Relaxed structures: amorphous Ti76Bi12Nb12 oxide

A learned potential made each cell by melting and quenching, and DFT then relaxed it at 0 K.

A cell of the glass, with its volume free (Bi4Nb4O66Ti25), relaxed in r2SCAN+rVV10:
99
Lattice="10.5688 0 0 0 10.5688 0 0 0 10.5688" pbc="T T T"
Nb 1.417 3.311 0.031
O 10.042 3.947 0.111
O 3.77 9.602 0.08
O 1.257 8.57 0.158
O 0.255 1.443 0.392
O 2.964 2.496 0.662
O 10.054 6.576 0.744
O 6.41 9.338 0.788
O 3.251 7.077 1.009
Bi 5.601 6.486 1.067
O 4.66 4.597 1.296
Ti 10.171 8.261 1.38
O 8.261 1.932 1.466
Ti 4.558 2.88 1.536
Ti 2.755 8.653 1.486
O 7.569 5.493 1.595
O 4.971 0.785 1.751
O 2.208 0.162 2.238
O 0.881 3.013 2.226
O 9.94 10.202 2.322
Nb 0.585 1.06 2.376
O 8.63 7.928 2.552
O 1.176 8.104 2.59
O 6.058 2.964 2.814
O 4.11 8.988 2.89
Ti 7.873 2.762 3.096
Ti 8.463 6.055 3.109
Bi 7.591 9.851 3.119
Ti 3.884 0.492 3.202
O 3.659 2.366 3.329
O 9.034 4.136 3.257
O 2.209 5.679 3.839
O 10.211 6.225 3.843
O 8.443 1.321 3.968
Bi 0.534 4.131 4.196
O 0.448 1.367 4.301
Ti 1.016 7.4 4.323
O 5.387 0.811 4.445
O 7.246 6.06 4.411
Ti 5.159 2.79 4.535
O 4.662 6.687 4.517
Ti 4.464 8.432 4.664
O 6.278 8.789 4.723
O 3.251 10.296 4.841
O 4.546 4.439 4.937
O 6.995 3.394 5.032
O 0.594 9.085 5.015
O 8.617 9.628 5.099
Ti 9.742 0.525 5.391
O 2.633 7.802 5.388
Ti 2.937 5.679 5.522
Ti 5.93 5.589 5.622
O 1.018 6.093 6.008
Ti 4.706 0.451 6.242
O 2.318 3.907 6.21
O 4.614 2.285 6.328
O 9.409 4.414 6.33
Nb 1.957 9.693 6.279
O 9.03 7.374 6.445
Ti 7.618 8.577 6.355
O 8.695 1.635 6.489
Ti 7.925 3.432 6.595
O 4.138 9.199 6.742
O 6.435 10.509 6.73
O 6.371 7.216 6.751
O 0.245 0.086 6.857
O 2.679 0.912 6.852
O 4.249 5.936 6.904
O 6.573 4.694 7.234
Ti 10.068 6.098 7.155
Ti 2.847 2.7 7.403
Ti 7.654 0.652 7.926
O 6.841 2.412 7.985
O 8.264 9.37 8.004
O 2.016 9.222 8.119
Ti 5.18 6.772 8.225
O 4.104 3.524 8.518
O 0.716 6.793 8.511
O 9.076 5.588 8.655
Ti 3.859 9.278 8.723
O 4.501 0.409 8.751
O 1.534 2.661 8.818
O 5.648 8.478 8.925
O 9.164 1.402 9.002
O 3.468 7.271 8.962
Nb 5.851 3.624 9.097
Bi 0.176 10.435 9.278
O 6.956 0.3 9.602
O 5.598 5.561 9.577
Ti 1.849 6.872 9.831
Ti 7.474 8.885 9.9
O 7.668 3.855 10.05
O 7.584 7.108 10.185
O 1.918 5.071 10.357
Ti 8.735 5.536 10.377
O 5.535 2.321 10.481
Ti 8.92 2.499 10.481
O 9.262 9.227 10.519
Ti 5.331 0.237 10.565

A cell of the glass, with its volume free (Bi4Nb4O66Ti25), relaxed in r2SCAN+rVV10:
99
Lattice="10.5574 0 0 0 10.5574 0 0 0 10.5574" pbc="T T T"
Ti 0.707 2.248 0.235
Ti 4.372 0.263 0.291
O 4.572 2.293 0.342
Ti 3.469 3.973 0.265
O 0.087 4.085 0.489
O 2.742 5.659 0.49
Ti 8.167 0.828 0.687
O 0.03 6.528 0.652
O 0.551 9.309 0.728
Ti 9.514 8.307 0.785
O 3.387 9.174 0.753
Nb 6.506 6.225 0.903
O 9.747 1.621 1.007
O 5.237 4.673 0.965
O 2.022 1.481 1.24
O 8.364 9.701 1.177
Ti 9.391 5.17 1.435
O 8.274 6.87 1.414
Ti 6.34 3.199 1.587
O 7.583 4.427 1.923
O 7.005 1.418 2.036
Bi 3.555 7.278 2.005
O 2.767 3.656 2.052
O 4.509 0.486 2.213
O 5.816 7.08 2.459
Nb 3.293 1.926 2.8
O 10.018 4.933 2.973
O 5.161 2.865 3.104
O 1.599 7.064 3.12
O 9.733 8.271 3.068
Ti 6.156 0.609 3.531
O 2.146 0.627 3.749
Bi 1.418 4.41 3.913
O 4.015 5.593 4.002
O 0.378 2.538 4.076
O 6.885 9.597 4.051
Bi 7.352 7.356 4.27
Nb 0.397 7.794 4.284
O 3.75 8.353 4.255
O 9.464 0.186 4.524
O 3.164 2.948 4.48
O 4.571 0.61 4.668
O 7.146 1.578 4.665
Ti 4.825 4.023 4.678
Ti 0.476 0.948 4.817
O 6.675 4.427 4.798
Ti 3.07 9.921 4.83
O 10.093 6.254 5.096
O 1.23 9.399 5.06
Ti 3.858 6.819 5.451
Ti 8.051 10.425 5.629
O 5.73 7.095 5.721
O 8.436 8.497 5.784
O 1.975 6.833 5.85
O 5.411 2.734 6.049
Ti 7.399 3.188 5.966
O 1.334 4.102 6.347
O 4.014 4.932 6.401
O 9.063 4.286 6.516
Ti 4.768 1.117 6.57
O 8.475 1.717 6.586
O 3.265 10.439 6.597
O 0.58 1.128 6.716
O 6.259 10.509 6.654
Nb 0.053 5.434 6.766
O 0.039 7.434 7.325
O 3.807 7.642 7.327
O 3.142 2.209 7.444
O 8.74 10.065 7.46
Ti 2.923 4.101 7.603
O 8.086 6.385 7.594
Ti 1.987 7.638 7.71
Ti 8.851 8.07 7.745
O 6.872 3.728 7.791
Ti 2.021 0.723 7.93
Bi 5.785 6.648 7.988
Ti 9.544 1.32 8.071
O 1.961 5.656 8.181
O 1.564 9.43 8.161
O 6.817 8.522 8.291
O 5.516 1.345 8.401
Ti 6.826 10.295 8.507
Ti 8.451 4.594 8.553
O 10.194 5.31 8.703
O 9.322 2.917 8.809
O 4.391 4.2 9.001
O 0.647 1.138 9.243
Ti 5.782 2.938 9.174
O 8.236 0.661 9.382
O 3.097 0.294 9.49
O 1.845 7.529 9.633
O 9.2 8.263 9.561
O 2.03 3.569 9.691
O 7.62 5.283 9.978
Ti 1.098 5.549 10.057
Ti 1.891 9.293 10.149
O 5.492 7.129 10.27
O 5.954 10.284 10.268
O 7.048 2.691 10.45

A cell of the glass, with its volume free (Bi4Nb4O66Ti25), relaxed in r2SCAN+rVV10:
99
Lattice="10.749 0 0 0 10.749 0 0 0 10.749" pbc="T T T"
O 9.845 5.472 0.031
O 8.091 7.137 0.044
Bi 6.737 1.896 0.328
O 5.76 8.381 0.417
Ti 7.538 8.883 0.426
O 8.025 3.641 0.488
O 0.518 2.93 0.568
Ti 7.77 5.455 0.853
O 4.74 0.145 0.972
O 6.016 5.137 0.987
O 0.046 8.179 1.101
Nb 4.165 9.016 1.34
O 2.727 1.942 1.353
O 2.741 7.818 1.636
Bi 9.677 0.284 1.833
O 3.486 4.657 1.865
O 8.135 9.548 1.945
O 5.392 2.555 2.176
O 7.748 1.455 2.263
Ti 4.039 1.159 2.369
Bi 1.639 3.747 2.44
Ti 5.108 4.591 2.488
Ti 1.099 7.704 2.543
O 8.203 5.763 2.557
O 2.935 10.27 2.592
O 0.796 5.881 2.741
O 5.188 8.847 2.883
O 10.045 3.829 3.245
O 0.279 9.744 3.19
O 5.242 6.208 3.329
Ti 9.676 5.644 3.555
O 9.996 7.519 3.609
O 0.491 1.337 3.689
O 5.318 0.735 3.936
Nb 6.788 2.024 3.878
O 2.93 1.622 4.062
O 6.418 3.817 4.077
Ti 1.88 10.609 4.074
O 1.788 8.367 4.208
Ti 5.351 7.674 4.281
O 8.596 2.018 4.618
Ti 10.387 2.625 4.576
O 3.648 4.277 4.731
Nb 10.36 8.835 4.943
O 9.254 10.389 5.149
O 1.206 3.526 5.258
O 9.067 5.387 5.296
O 6.714 6.907 5.31
O 3.85 7.294 5.284
O 3.433 10.022 5.385
Ti 3.117 2.663 5.581
O 6.037 9.201 5.595
Ti 5.043 0 5.831
O 6.849 1.054 5.806
O 1.009 10.016 5.797
O 8.945 8.004 5.973
Ti 7.245 5.271 6.083
Ti 3.727 5.526 6.088
O 0.549 7.439 6.108
Ti 2.336 8.304 6.088
Ti 8.7 0.889 6.321
O 4.695 2.074 6.3
O 10.099 2.303 6.498
O 7.33 3.541 6.664
O 2.032 1.552 6.79
Ti 7.217 8.268 6.763
O 5.252 5.212 6.895
Ti 9.848 6.501 6.952
Ti 0.813 3.392 7.139
O 2.878 4.11 7.239
O 2.683 6.774 7.248
Ti 6.343 2.285 7.423
O 7.885 6.247 7.438
O 7.973 9.845 7.431
O 10.652 4.918 7.515
Ti 1.412 0.117 7.786
O 2.251 9.14 7.797
O 5.097 10.715 7.773
O 10.299 0.139 7.987
O 7.876 1.474 8.121
O 5.969 8.13 8.194
O 9.917 7.479 8.455
Ti 4.174 4.317 8.714
O 0.915 2.727 8.823
O 5.715 3.232 8.863
Ti 2.83 7.423 9.034
Ti 8.762 10.626 9.022
Ti 5.359 9.495 9.128
O 3.922 5.962 9.397
O 1.954 0.468 9.523
O 3.293 3.235 9.828
Bi 9.719 3.38 9.842
O 1.321 7.027 9.845
O 3.731 8.87 9.931
O 6.92 10.277 9.944
O 9.24 9.255 10.166
Ti 1.992 2.105 10.33
Nb 10.182 7.277 10.311
O 8.944 1.21 10.454

A cell of the glass, with its volume free (Bi4Nb4O68Ti26), relaxed in r2SCAN+rVV10:
102
Lattice="10.7452 0 0 0 10.7452 0 0 0 10.7452" pbc="T T T"
O 9.529 8.321 0.379
O 3.651 0.18 0.544
O 4.883 6.119 0.743
O 10.466 5.541 0.806
O 9.875 1.9 1.009
O 5.186 3.139 0.958
O 2.525 4.936 1.076
Ti 8.246 1.229 1.222
Ti 5.048 10.012 1.181
Ti 2.082 8.896 1.268
O 1.177 7.337 1.445
Bi 1.266 1.971 1.581
Ti 6.398 6.813 1.64
O 3.8 8.665 1.738
O 6.244 0.573 1.89
O 6.918 8.687 1.885
O 7.51 2.711 2.124
O 7.371 5.399 2.077
Ti 3.677 5.532 2.328
O 1.047 9.982 2.372
Ti 5.617 2.308 2.49
Nb 0.531 5.515 2.517
O 8.804 10.687 2.52
O 9.609 4.087 2.931
O 1.153 3.732 3.013
O 5.106 6.752 3.106
O 4.257 4.115 3.229
O 4.231 1.323 3.316
Ti 7.875 4.11 3.436
O 10.042 6.502 3.435
O 2.265 6.167 3.49
Ti 10.434 10.325 3.543
O 0.132 1.383 3.639
Ti 7.524 9.583 3.638
O 9.269 8.864 3.954
O 5.488 9.494 4.12
O 6.315 2.974 4.18
Ti 10.455 3.07 4.373
Ti 4.519 0.225 4.692
O 7.916 5.485 4.666
Ti 5.363 7.52 4.69
O 7.258 7.919 4.722
O 7.568 0.285 4.783
O 8.682 2.804 4.877
Ti 9.109 7.14 4.953
O 3.648 7.825 5.236
O 0.311 4.563 5.34
O 0.431 7.459 5.334
O 2.9 10.58 5.344
Bi 4.542 3.719 5.42
Ti 2.214 6.755 5.447
O 0.222 10.224 5.439
Ti 7.274 1.814 5.738
O 2.604 2.481 5.664
O 5.543 5.92 5.679
O 5.392 1.227 5.945
O 2.782 5.136 6.105
O 0.251 2.185 6.198
Nb 1.534 0.71 6.325
Ti 1.496 3.766 6.466
Ti 7.151 5.354 6.467
O 9.155 8.464 6.53
O 6.781 3.64 6.694
O 8.919 6.086 6.678
Ti 0.258 8.657 6.753
O 1.972 7.529 7.196
O 7.64 1.108 7.462
O 1.437 9.885 7.563
O 2.115 1.492 8.008
O 6.786 6.511 7.995
Ti 8.721 7.342 8.096
O 1.375 3.883 8.295
Bi 5.851 10.274 8.251
O 10.516 7.965 8.528
O 10.232 0.758 8.586
Ti 2.641 8.548 8.578
O 3.691 10.075 8.571
O 4.263 7.548 8.879
O 7.844 8.811 8.857
O 5.135 1.414 9.02
Ti 8.592 1.369 8.997
O 9.494 3.037 9.022
Ti 0.559 2.2 9.093
O 4.228 4.786 9.248
O 9.324 6.097 9.444
Nb 5.482 6.25 9.498
Ti 3.163 0.968 9.591
O 1.644 6.179 9.631
O 6.599 4.538 9.652
Ti 5.392 3.078 9.929
Ti 2.335 4.48 9.957
O 3.371 2.734 10.064
O 1.706 8.747 10.183
O 1.421 0.939 10.272
O 7.361 2.228 10.31
Nb 0.113 7.089 10.331
O 5.865 9.64 10.368
O 8.323 0.007 10.457
O 0.928 3.374 10.619
Bi 8.6 4.268 10.63
O 6.942 7.114 10.608
Ti 7.895 8.947 10.701

A cell of the glass, with its volume free (Bi4Nb4O66Ti25), relaxed in r2SCAN+rVV10:
99
Lattice="10.5818 0 0 0 10.5818 0 0 0 10.5818" pbc="T T T"
O 5.696 7.69 0.172
O 4.134 2.427 0.325
O 0.606 3.909 0.33
Ti 2.012 5.438 0.308
O 6.706 1.891 0.443
Ti 1.775 10.028 0.351
O 8.516 7.409 0.665
O 3.256 6.826 0.829
Ti 5.172 9.2 1.002
O 3.402 9.795 1.029
Ti 10.253 7.249 1.119
O 9.111 2.215 1.292
Ti 7.908 0.803 1.384
O 0.625 8.762 1.49
O 0.97 0.54 1.61
Bi 2.19 2.491 1.636
Ti 9.429 3.928 1.632
Bi 5.68 3.313 2.01
O 2.629 4.737 1.951
O 6.537 9.749 2.053
O 10.213 5.83 2.223
O 7.775 4.487 2.326
O 5.313 5.606 2.698
O 9.055 10.434 2.692
Ti 3.649 6.132 2.806
O 6.751 1.547 3.011
O 0.174 3.555 2.966
Ti 0.251 10.079 3.031
O 4.268 7.983 3.063
O 3.695 2.679 3.437
O 7.363 7.195 3.451
O 1.667 6.629 3.667
Ti 7.141 5.521 3.843
Ti 0.318 5.306 3.941
Bi 7.558 9.301 3.968
O 0.699 0.905 4.113
O 10.205 8.612 4.13
O 2.179 9.305 4.224
O 8.744 2.496 4.258
O 6.039 3.793 4.312
O 9.022 5.211 4.53
Ti 7.023 2.188 4.718
Ti 10.454 2.362 4.688
O 3.65 5.266 4.675
Nb 4.032 8.824 4.72
O 5.424 10.046 4.697
Ti 1.068 7.914 4.966
Ti 4.098 3.293 5.089
O 0.919 3.916 5.141
O 5.18 1.855 5.695
O 0.253 6.257 5.683
O 5.257 7.471 5.664
O 7.439 0.673 5.833
O 7.091 5.758 5.892
O 2.866 7.698 6.016
Ti 9.009 5.782 6.344
Ti 4.08 6.056 6.34
O 10.099 1.873 6.455
O 2.724 2.928 6.501
O 4.869 4.365 6.587
O 8.647 7.567 6.642
O 3.921 9.862 6.626
Ti 5.571 0.342 6.686
O 7.591 3.125 6.657
O 0.765 8.55 6.828
Ti 1.357 4.381 6.903
Ti 6.694 7.387 7.122
Ti 8.586 1.475 7.331
O 2.517 5.626 7.268
O 6.369 9.218 7.252
O 1.746 0.287 7.376
Ti 6.472 4.299 7.496
Nb 2.514 8.983 7.631
O 10.142 4.874 7.653
O 5.336 6.338 7.994
O 8.891 10.269 7.998
O 6.706 0.955 8.225
O 4.245 1.253 8.198
Nb 2.419 1.735 8.18
O 7.755 5.612 8.226
Bi 9.899 8.454 8.399
O 1.227 3.307 8.482
O 3.559 7.964 8.793
O 9.127 2.439 8.902
O 5.912 3.353 8.878
O 7.447 7.934 8.948
Ti 7.157 9.893 9.089
Ti 10.077 3.844 9.27
O 1.338 9.209 9.284
Ti 5.389 1.817 9.728
O 3.236 5.079 9.661
Ti 4.374 6.552 9.85
O 2.029 1.107 9.952
Nb 7.457 6.262 10.113
O 5.568 10.258 10.08
O 0.621 6.577 10.314
O 8.846 4.843 10.441
O 5.915 5.352 10.499
O 8.232 10.274 10.531

A cell of the glass, with its volume free (Bi4Nb4O66Ti25), relaxed in r2SCAN+rVV10:
99
Lattice="10.5778 0 0 0 10.5778 0 0 0 10.5778" pbc="T T T"
O 6.703 7.612 0.067
O 1.824 9.663 0.12
O 1.47 4.496 0.269
Ti 8.303 2.894 0.42
O 9.826 4.03 0.359
Ti 3.162 0.174 0.93
O 2.4 2.183 0.876
Ti 0.529 2.75 0.882
O 4.333 9.41 0.946
O 6.94 2.001 1.28
O 0.044 6.557 1.292
O 9.619 1.758 1.487
Bi 7.717 6.318 1.524
O 5.844 4.713 1.561
Bi 6.516 9.748 1.563
O 2.814 6.705 1.675
Ti 5.597 2.895 2.074
O 3.637 3.87 2.142
O 8.223 8.473 2.101
O 4.459 1.365 2.288
Ti 4.256 5.687 2.254
O 2.145 0.412 2.537
O 5.739 6.94 2.512
O 8.4 4.275 2.656
O 0.875 2.734 2.806
Ti 2.785 2.257 2.878
Nb 0.958 6.869 3.009
O 1.94 8.43 3.322
O 10.375 10.179 3.294
Ti 10.11 1.475 3.411
O 7.717 0.059 3.517
O 5.578 9.241 3.462
Ti 8.829 9.177 3.692
O 6.274 2.901 3.787
O 10.029 7.491 3.864
O 1.586 5.45 3.987
O 4.14 5.925 4.091
Ti 1.698 10.004 4.19
Nb 7.959 3.954 4.352
Nb 5.519 7.475 4.405
O 8.929 2.239 4.491
O 3.111 3.026 4.503
Bi 5.789 0.657 4.662
O 3.223 0.384 4.827
O 7.516 7.932 4.788
O 6.703 5.305 4.911
O 0.766 1.05 5.023
O 9.553 4.894 5.178
O 4.032 8.351 5.185
Ti 2.845 4.996 5.445
O 9.313 9.569 5.687
Ti 2.664 1.769 5.9
O 1.261 9.165 5.877
O 4.434 4.608 6.313
Ti 8.669 7.906 6.288
O 5.768 9.76 6.343
O 5.552 6.947 6.392
O 1.806 3.597 6.46
O 2.301 6.433 6.455
O 6.985 1.285 6.554
Ti 10.428 0.176 6.759
O 7.849 3.879 6.755
Ti 6.101 5.049 6.801
O 10.242 7.008 6.814
O 4.142 1.692 6.946
Ti 9.4 5.192 6.893
Ti 4.578 8.425 6.981
O 10.083 2.24 7.062
O 7.897 6.29 7.124
Ti 1.406 7.874 7.191
O 1.637 1.109 7.441
Ti 8.301 2.18 7.547
Ti 6.911 10.277 7.727
O 8.808 0.323 7.765
O 8.034 8.651 7.849
Ti 1.069 3.025 8.025
O 3 8.611 7.956
O 0.446 9.611 8.193
O 5.765 3.481 8.275
O 10.548 4.561 8.335
O 5.712 8.626 8.526
O 5.926 5.906 8.602
Ti 4.684 1.915 8.697
O 2.799 3.23 8.85
Ti 7.084 7.34 8.899
O 6.019 0.69 8.971
Ti 1.528 0.199 9.194
O 1.281 6.945 9.234
O 8.291 2.267 9.361
O 3.352 0.697 9.583
O 8.958 6.588 9.624
O 0.612 1.742 9.707
Ti 5.762 4.497 9.88
Nb 10.569 5.856 10.104
Bi 3.236 7.698 10.3
O 7.48 4.514 10.392
O 4.102 5.41 10.432
O 4.848 2.879 10.482
Ti 3.096 3.797 10.572
